Relaxed surfaces of Ni2TiO4 (Fd-3m)

Miller indices refer to the conventional cell with roughly a = 8.4 Å. A slab's termination, or an adsorbate's site, needn't be the most stable one. Unless it was free, the lattice is the bulk crystal's, which may come from another functional.

A (100) slab with H added as an adsorbate (1 H, 8 Ni, 16 O and 4 Ti atoms, net moment 15 μB), relaxed in r2SCAN with the first 17 atoms held:
29
Lattice="5.8819 0 0 0 5.8819 0 0 0 23.0643" pbc="T T F"
O 3.064 5.775 6.005
O 5.759 5.775 6.005
Ni 1.47 5.067 6.298
Ti 4.411 5.819 7.123
O 1.47 4.32 8.115
O 4.411 1.53 8.193
O 4.411 4.248 8.204
O 1.47 1.503 8.285
Ni 0.015 2.873 8.273
Ni 2.926 2.873 8.273
Ti 1.47 5.86 9.222
Ni 4.411 1.443 10.285
O 2.983 2.925 10.29
O 5.84 2.925 10.29
Ni 4.411 4.384 10.279
O 2.983 5.866 10.275
O 5.84 5.866 10.275
Ti 1.48 2.931 11.344
O 1.434 4.453 12.323
Ni 2.883 5.83 12.308
Ni 5.88 5.825 12.287
O 1.41 1.35 12.36
O 4.37 1.327 12.365
O 4.401 4.463 12.416
Ti 4.482 2.875 13.423
Ni 1.885 2.233 13.999
O 0.095 2.577 14.572
O 3.363 2.9 14.742
H 5.776 2.529 15.509

A (100) slab with H added as an adsorbate (1 H, 8 Ni, 16 O and 4 Ti atoms, net moment 15 μB), relaxed in r2SCAN with the first 17 atoms held:
29
Lattice="5.8819 0 0 0 5.8819 0 0 0 23.0643" pbc="T T F"
O 3.064 5.775 6.005
O 5.759 5.775 6.005
Ni 1.47 5.067 6.298
Ti 4.411 5.819 7.123
O 1.47 4.32 8.115
O 4.411 1.53 8.193
O 4.411 4.248 8.204
O 1.47 1.503 8.285
Ni 0.015 2.873 8.273
Ni 2.926 2.873 8.273
Ti 1.47 5.86 9.222
Ni 4.411 1.443 10.285
O 2.983 2.925 10.29
O 5.84 2.925 10.29
Ni 4.411 4.384 10.279
O 2.983 5.866 10.275
O 5.84 5.866 10.275
Ti 1.465 2.926 11.352
O 1.462 4.461 12.302
Ni 0.037 5.829 12.287
Ni 2.925 5.823 12.292
O 1.487 1.333 12.36
O 4.435 1.328 12.37
O 4.41 4.468 12.417
Ti 4.388 2.881 13.426
Ni 1.173 2.22 14.028
O 2.935 2.728 14.296
O 5.579 2.841 14.971
H 5.232 2.435 15.77

A (100) slab (8 Ni, 16 O and 4 Ti atoms, net moment 16 μB), relaxed in r2SCAN with the first 17 atoms held:
28
Lattice="5.8819 0 0 0 5.8819 0 0 0 23.0643" pbc="T T F"
O 3.064 5.775 6.005
O 5.759 5.775 6.005
Ni 1.47 5.067 6.298
Ti 4.411 5.819 7.123
O 1.47 4.32 8.115
O 4.411 1.53 8.193
O 4.411 4.248 8.204
O 1.47 1.503 8.285
Ni 0.015 2.873 8.273
Ni 2.926 2.873 8.273
Ti 1.47 5.86 9.222
Ni 4.411 1.443 10.285
O 2.983 2.925 10.29
O 5.84 2.925 10.29
Ni 4.411 4.384 10.279
O 2.983 5.866 10.275
O 5.84 5.866 10.275
Ti 1.471 2.92 11.342
O 1.473 4.444 12.279
Ni 0.017 5.816 12.291
Ni 2.928 5.815 12.292
O 4.413 1.308 12.361
O 4.413 4.471 12.372
O 1.474 1.38 12.45
Ti 4.416 2.878 13.443
Ni 1.484 2.125 14.267
O 3.074 2.835 14.569
O 5.769 2.832 14.55

A (100) slab (8 Ni, 16 O and 4 Ti atoms, net moment 16 μB), relaxed in HSE06+D4 with the first 17 atoms held:
28
Lattice="5.8819 0 0 0 5.8819 0 0 0 23.0643" pbc="T T F"
O 3.064 5.775 6.005
O 5.759 5.775 6.005
Ni 1.47 5.067 6.298
Ti 4.411 5.819 7.123
O 1.47 4.32 8.115
O 4.411 1.53 8.193
O 4.411 4.248 8.204
O 1.47 1.503 8.285
Ni 0.015 2.873 8.273
Ni 2.926 2.873 8.273
Ti 1.47 5.86 9.222
Ni 4.411 1.443 10.285
O 2.983 2.925 10.29
O 5.84 2.925 10.29
Ni 4.411 4.384 10.279
O 2.983 5.866 10.275
O 5.84 5.866 10.275
Ti 1.47 2.915 11.347
O 1.47 4.424 12.263
Ni 2.943 5.823 12.316
Ni 5.88 5.823 12.316
O 4.411 1.331 12.412
O 4.411 4.461 12.435
O 1.47 1.408 12.505
Ti 4.411 2.879 13.519
Ni 1.47 2.071 14.408
O 3.072 2.815 14.621
O 5.751 2.815 14.621

A (100) slab (12 Ni, 24 O and 6 Ti atoms, net moment 24 μB), relaxed in r2SCAN+rVV10+U:
42
Lattice="5.8899 0 0 0 5.8899 0 0 0 27.2349" pbc="T T F"
O 3.068 5.841 7.246
O 5.767 5.841 7.246
Ni 1.472 5.088 7.523
Ti 4.417 5.848 8.358
O 4.417 1.536 9.45
O 1.472 4.338 9.352
O 4.417 4.264 9.429
O 1.472 1.497 9.542
Ni 0.017 2.883 9.516
Ni 2.928 2.883 9.516
Ti 1.472 5.867 10.489
Ni 4.417 1.445 11.52
O 2.974 2.935 11.541
O 5.86 2.935 11.541
Ni 4.417 4.396 11.51
O 2.976 5.862 11.546
O 5.859 5.862 11.546
Ti 1.472 2.917 12.6
O 1.472 1.409 13.649
O 4.417 1.409 13.586
O 1.472 4.423 13.648
O 4.417 4.423 13.587
Ni 0 5.859 13.617
Ni 2.945 5.859 13.617
Ti 4.417 2.917 14.635
Ni 1.472 1.445 15.715
O 0.03 2.935 15.694
O 2.915 2.935 15.694
Ni 1.472 4.396 15.725
O 0.031 5.862 15.688
O 2.914 5.862 15.688
Ti 4.417 5.867 16.746
O 4.417 1.497 17.693
Ni 2.962 2.883 17.718
Ni 5.873 2.883 17.718
O 1.472 1.536 17.785
O 1.472 4.264 17.806
O 4.417 4.338 17.883
Ti 1.472 5.848 18.877
Ni 4.417 5.088 19.712
O 0.123 5.841 19.989
O 2.822 5.841 19.989

A (110) slab (16 Ni, 32 O and 8 Ti atoms, net moment 32 μB), relaxed in r2SCAN+rVV10+U:
56
Lattice="5.8899 0 0 0 8.3296 0 0 0 26.5372" pbc="T T F"
O 2.99 0.078 7.715
O 0.195 0.093 7.752
Ni 1.537 1.47 7.766
Ti 4.471 0.827 8.565
O 5.85 2.357 8.697
O 2.98 2.318 8.756
Ti 1.528 7.282 8.755
O 0.149 6.082 8.95
O 2.904 6.057 8.913
Ni 0.026 4.206 9.05
Ni 2.957 4.187 9.069
O 4.458 0.024 10.212
Ni 4.451 6.298 10.221
O 1.513 0.012 10.298
Ni 1.474 2.072 10.293
O 1.485 4.078 10.384
O 4.442 4.231 10.368
Ni 0.028 0.003 11.718
Ni 2.98 0.006 11.715
O 0.06 2.048 11.77
O 2.925 2.052 11.765
Ti 4.438 3.089 11.813
Ti 1.495 5.26 11.815
O 3.012 6.29 11.776
O 5.871 6.292 11.785
O 1.501 0 13.185
O 4.444 0.021 13.179
Ni 1.498 2.086 13.246
Ni 4.44 6.251 13.237
O 1.494 4.186 13.304
O 4.437 4.164 13.298
Ti 4.443 1.095 14.668
O 0.067 2.127 14.698
O 2.927 2.125 14.707
O 3.014 6.216 14.717
O 5.878 6.213 14.712
Ti 1.501 7.254 14.669
Ni 0.021 4.168 14.765
Ni 2.959 4.171 14.767
O 1.496 0.066 16.114
O 4.453 8.242 16.098
O 4.426 4.177 16.185
Ni 4.464 6.237 16.189
Ni 1.488 2.133 16.262
O 1.48 4.189 16.27
Ni 0.023 0.041 17.433
Ni 2.982 0.022 17.413
O 5.79 1.917 17.533
O 3.035 1.893 17.569
Ti 4.41 3.117 17.728
O 2.959 6.482 17.726
O 0.088 6.522 17.786
Ti 1.468 4.992 17.918
O 5.743 4.258 18.731
Ni 4.401 5.635 18.717
O 2.949 4.243 18.768

A (310) slab (32 Ni, 64 O and 16 Ti atoms, net moment 64 μB), relaxed in r2SCAN+rVV10+U:
112
Lattice="8.3296 0 0 0 13.1702 0 0 0 25.2618" pbc="T T F"
O 1.976 3.26 7.058
O 2.169 10.623 7.42
Ni 3.554 4.047 7.581
O 0.228 0.343 7.864
O 4.054 5.859 7.886
Ti 3.132 9.388 8.046
Ti 0.953 2.178 8.1
O 0.197 6.113 8.085
Ni 2.044 6.07 8.097
Ni 2.119 12.513 8.097
O 4.02 12.646 8.162
O 2.09 8.005 8.62
O 6.19 7.964 8.634
Ni 8.267 7.909 8.732
Ni 4.244 1.246 8.825
O 6.198 1.4 8.778
O 2.278 1.399 8.972
O 4.23 3.304 9.233
Ti 5.204 6.564 9.213
Ti 7.31 0.095 9.263
O 8.305 3.222 9.278
Ni 6.264 3.253 9.393
Ni 6.304 9.838 9.401
O 8.276 9.824 9.371
O 4.251 9.951 9.352
O 6.276 5.211 9.885
Ni 0.013 5.265 9.863
O 6.32 11.804 9.891
O 2.114 5.263 9.969
O 2.029 11.895 10.021
Ni 4.207 11.899 9.961
O 4.164 7.239 10.589
Ni 2.097 7.264 10.629
O 8.318 0.679 10.708
Ti 3.131 3.904 10.652
O 0.043 7.236 10.656
Ti 0.994 10.517 10.667
Ni 2.09 0.628 10.78
O 4.163 0.67 10.79
Ni 0.007 2.63 11.307
O 6.266 2.682 11.315
O 2.118 9.187 11.31
Ni 4.172 9.22 11.296
O 6.227 9.259 11.322
O 2.068 2.619 11.406
Ni 6.26 4.629 11.904
O 8.315 4.591 11.853
O 4.205 11.188 11.931
O 4.181 4.599 11.969
Ti 7.308 7.915 11.979
Ni 6.261 11.212 11.959
O 8.299 11.213 12.043
Ti 5.24 1.34 12.079
O 2.131 6.621 12.569
Ni 4.164 6.588 12.582
O 6.207 6.56 12.563
O 2.043 0.025 12.699
O 6.295 13.135 12.693
Ni -0.001 13.167 12.68
Ti 1.075 5.245 13.182
O 4.134 8.543 13.219
O 0.016 1.986 13.293
Ni 2.097 8.543 13.303
O 0.04 8.567 13.331
Ti 3.143 11.84 13.282
Ni 2.095 1.956 13.358
O 4.15 1.994 13.409
O 2.102 3.903 13.947
O 6.233 3.966 13.856
O 2.062 10.497 13.94
Ni 4.172 3.955 13.955
Ni 0.008 10.535 13.966
O 6.283 10.568 13.952
O 8.327 5.915 14.472
Ni 6.255 5.957 14.482
Ti 7.296 2.681 14.61
O 4.154 5.906 14.554
Ti 5.159 9.238 14.595
O 4.207 12.52 14.606
Ni 6.262 12.491 14.633
O 0 12.516 14.672
O 6.193 7.86 15.241
O 6.279 1.322 15.293
Ni 0.042 7.856 15.3
Ni 4.178 1.32 15.399
O 2.111 1.374 15.377
O 2.156 7.951 15.371
Ni 2.099 3.332 15.869
O 0.086 9.804 15.91
Ni 2.139 9.917 15.86
O 4.112 9.932 15.891
Ti 1.039 0.021 16.048
O 0.066 3.281 16.029
O 4.14 3.363 15.984
Ti 3.145 6.49 15.999
O 6.443 5.186 16.29
Ni 0.079 5.339 16.437
O 2.033 5.185 16.484
Ni 4.102 11.846 16.53
O 2.025 11.792 16.627
O 6.255 11.751 16.642
O 8.185 7.109 17.1
O 4.362 0.472 17.176
Ni 6.209 0.515 17.165
Ti 5.118 4.407 17.162
Ni 6.284 7.242 17.165
Ti 7.297 10.367 17.216
O 8.219 0.726 17.376
O 4.393 6.242 17.398
Ni 7.719 2.538 17.681
O 6.333 9.133 17.842
O 6.14 3.325 18.204

A (111) slab (24 Ni, 48 O and 12 Ti atoms, net moment 48 μB), relaxed in r2SCAN+rVV10+U with the first 34 atoms held:
84
Lattice="5.8899 0 0 0 10.2016 0 0 0 29.1272" pbc="T T F"
Ni 4.417 0.85 12.159
Ni 0 3.401 12.159
Ni 2.945 3.401 12.159
Ni 1.472 5.951 12.159
Ni 0 8.501 12.159
Ni 2.945 8.501 12.159
O 2.974 1.717 13.35
O 5.861 1.717 13.35
O 4.417 4.218 13.35
O 1.472 4.251 13.326
O 0.029 6.818 13.35
O 2.916 6.818 13.35
O 1.472 9.318 13.35
O 4.417 9.351 13.326
Ti 1.472 0.85 13.962
Ti 4.417 5.951 13.962
Ni 4.417 2.55 14.564
Ni 1.472 7.651 14.564
Ti 1.472 4.251 15.165
Ti 4.417 9.351 15.165
O 1.472 0.85 15.801
O 4.417 0.883 15.778
O 2.974 3.384 15.778
O 5.861 3.384 15.778
O 1.472 5.984 15.778
O 4.417 5.951 15.801
O 0.029 8.485 15.778
O 2.916 8.485 15.778
Ni 0 1.7 16.968
Ni 2.945 1.7 16.968
Ni 4.417 4.251 16.968
Ni 0 6.801 16.968
Ni 2.945 6.801 16.968
Ni 1.472 9.351 16.968
Ni 0.022 5.123 7.767
Ni 4.263 7.627 7.76
Ni 2.47 1.745 8
O 0.283 3.396 8.348
O 5.76 8.482 8.449
O 4.179 0.937 8.468
O 4.411 5.929 8.517
O 1.486 6.028 8.487
O 2.872 8.592 8.469
O 3.197 3.392 8.58
O 1.133 0.823 8.795
Ti 1.395 7.739 9.123
Ti 4.706 2.522 9.152
Ni 4.355 9.487 9.65
Ni 1.666 4.236 9.659
Ti 4.425 5.952 10.394
Ti 1.424 0.837 10.53
O 0.054 5.074 10.911
O 4.408 7.687 10.934
O 4.48 2.542 10.991
O 1.489 2.645 10.966
O 2.925 5.092 10.992
O 1.459 7.666 10.976
O 5.777 10.145 11.003
O 2.988 10.164 10.985
O 2.863 0.048 18.13
O 1.464 2.524 18.143
O 4.43 2.563 18.112
O 4.417 7.576 18.098
O 0.063 0.047 18.186
O 3.002 5.119 18.217
O 5.844 5.125 18.204
O 1.496 7.662 18.178
Ti 1.474 4.23 18.71
Ti 4.395 9.362 18.651
Ni 4.424 6.09 19.396
Ni 1.549 0.881 19.497
Ti 4.465 2.485 19.984
Ti 1.56 7.727 20.024
O 4.228 9.189 20.386
O 3.023 1.748 20.5
O 1.407 4.145 20.587
O 0.058 6.829 20.627
O 5.887 1.571 20.677
O 2.961 6.706 20.709
O 1.375 9.375 20.7
O 4.454 4.242 20.846
Ni 5.587 10.027 21.264
Ni 2.845 4.998 21.375
Ni 0.076 5.175 21.385

A (111) slab (24 Ni, 48 O and 12 Ti atoms, net moment 48 μB), relaxed in r2SCAN+rVV10+U:
84
Lattice="5.8899 0 0 0 10.2016 0 0 0 29.1272" pbc="T T F"
Ni 4.339 7.676 7.685
Ni 0.218 0.309 7.84
Ni 5.836 4.992 7.775
O 0 8.603 8.198
O 4.439 0.784 8.424
O 1.398 5.998 8.431
O 0.065 3.323 8.497
O 4.44 6.014 8.483
O 2.914 8.489 8.499
O 3.08 3.476 8.608
O 1.676 0.834 8.757
Ti 4.396 2.518 9.148
Ti 1.415 7.67 9.085
Ni 1.583 4.163 9.66
Ni 4.295 9.453 9.715
Ti 4.387 5.934 10.363
Ti 1.486 0.868 10.494
O 0.01 5.08 10.905
O 1.44 7.662 10.921
O 4.406 7.69 10.893
O 5.807 10.156 10.925
O 4.406 2.532 11.029
O 1.478 2.645 11.003
O 2.883 5.104 10.966
O 3.001 10.16 11.049
Ni 5.879 3.41 12.141
Ni 1.44 5.957 12.12
Ni 5.866 8.504 12.127
Ni 4.424 0.848 12.185
Ni 2.947 3.406 12.168
Ni 2.931 8.484 12.156
O 1.458 4.279 13.306
O 0.009 6.824 13.318
O 2.889 6.814 13.331
O 1.45 9.312 13.338
O 4.41 9.322 13.337
O 2.964 1.711 13.375
O 5.877 1.716 13.356
O 4.417 4.231 13.354
Ti 1.47 0.838 13.991
Ti 4.402 5.963 13.956
Ni 4.423 2.55 14.564
Ni 1.446 7.651 14.564
Ti 1.47 4.263 15.137
Ti 4.402 9.339 15.171
O 1.458 0.822 15.821
O 4.417 0.87 15.773
O 2.964 3.389 15.752
O 5.877 3.385 15.771
O 1.45 5.991 15.79
O 4.41 5.98 15.79
O 0.009 8.478 15.809
O 2.889 8.489 15.796
Ni 4.424 4.253 16.942
Ni 2.947 1.695 16.959
Ni 5.879 1.691 16.986
Ni 2.931 6.818 16.971
Ni 5.866 6.798 17.001
Ni 1.44 9.346 17.008
O 1.478 2.456 18.124
O 4.406 2.569 18.099
O 3.001 5.142 18.078
O 0.01 0.02 18.222
O 5.807 5.146 18.203
O 1.44 7.64 18.206
O 4.406 7.612 18.234
O 2.883 10.198 18.161
Ti 1.486 4.233 18.633
Ti 4.387 9.369 18.764
Ni 4.295 5.849 19.412
Ni 1.583 0.938 19.467
Ti 4.396 2.583 19.979
Ti 1.415 7.633 20.043
O 1.676 4.267 20.371
O 3.08 1.625 20.519
O 0.065 1.778 20.63
O 2.914 6.814 20.628
O 4.44 9.288 20.644
O 4.439 4.317 20.704
O 1.398 9.304 20.697
O 0 6.699 20.929
Ni 0.218 4.792 21.288
Ni 5.836 0.109 21.352
Ni 4.339 7.627 21.442

A (100) slab (20 Ni, 40 O and 10 Ti atoms, net moment 40 μB), relaxed in r2SCAN+rVV10+U with the first 22 atoms held:
70
Lattice="5.8899 0 0 0 5.8899 0 0 0 35.5645" pbc="T T F"
Ti 4.417 2.945 14.659
O 0.029 0 15.68
O 2.916 0 15.68
Ni 1.472 1.472 15.7
O 0.029 2.945 15.72
O 2.916 2.945 15.72
Ni 1.472 4.417 15.7
Ti 4.417 0 16.741
O 1.472 1.501 17.762
O 4.417 1.501 17.803
Ni 0 2.945 17.782
Ni 2.945 2.945 17.782
O 1.472 4.389 17.762
O 4.417 4.389 17.803
Ti 1.472 0 18.823
O 2.974 2.945 19.844
O 5.861 2.945 19.844
O 2.974 0 19.885
O 5.861 0 19.885
Ni 4.417 1.472 19.865
Ni 4.417 4.417 19.865
Ti 1.472 2.945 20.906
O 3.069 5.862 7.248
O 5.766 5.862 7.248
Ni 1.472 5.109 7.522
Ti 4.417 5.872 8.36
O 4.417 4.29 9.432
O 1.472 4.365 9.354
O 1.472 1.522 9.54
O 4.417 1.561 9.45
Ni 0.017 2.909 9.515
Ni 2.928 2.909 9.515
Ti 1.472 0.004 10.489
Ni 4.417 1.472 11.522
O 2.975 2.961 11.538
O 5.86 2.961 11.538
Ni 4.417 4.42 11.514
O 2.977 5.888 11.547
O 5.858 5.888 11.547
Ti 1.472 2.942 12.595
O 1.472 1.435 13.643
O 4.417 1.445 13.593
O 1.472 4.447 13.644
O 4.417 4.446 13.596
Ni 2.949 5.887 13.615
Ni 5.886 5.887 13.615
O 4.417 1.435 21.922
O 4.417 4.447 21.921
Ni 0.004 5.887 21.95
Ni 2.941 5.887 21.95
O 1.472 1.445 21.972
O 1.472 4.446 21.968
Ti 4.417 2.942 22.97
Ni 1.472 1.472 24.042
O 0.03 2.961 24.026
O 2.915 2.961 24.026
O 0.032 5.888 24.018
O 2.913 5.888 24.018
Ni 1.472 4.42 24.05
Ti 4.417 0.004 25.075
O 4.417 1.522 26.024
Ni 2.962 2.909 26.049
Ni 5.873 2.909 26.049
O 1.472 1.561 26.114
O 1.472 4.29 26.132
O 4.417 4.365 26.211
Ti 1.472 5.872 27.204
Ni 4.417 5.109 28.042
O 0.124 5.862 28.317
O 2.821 5.862 28.317
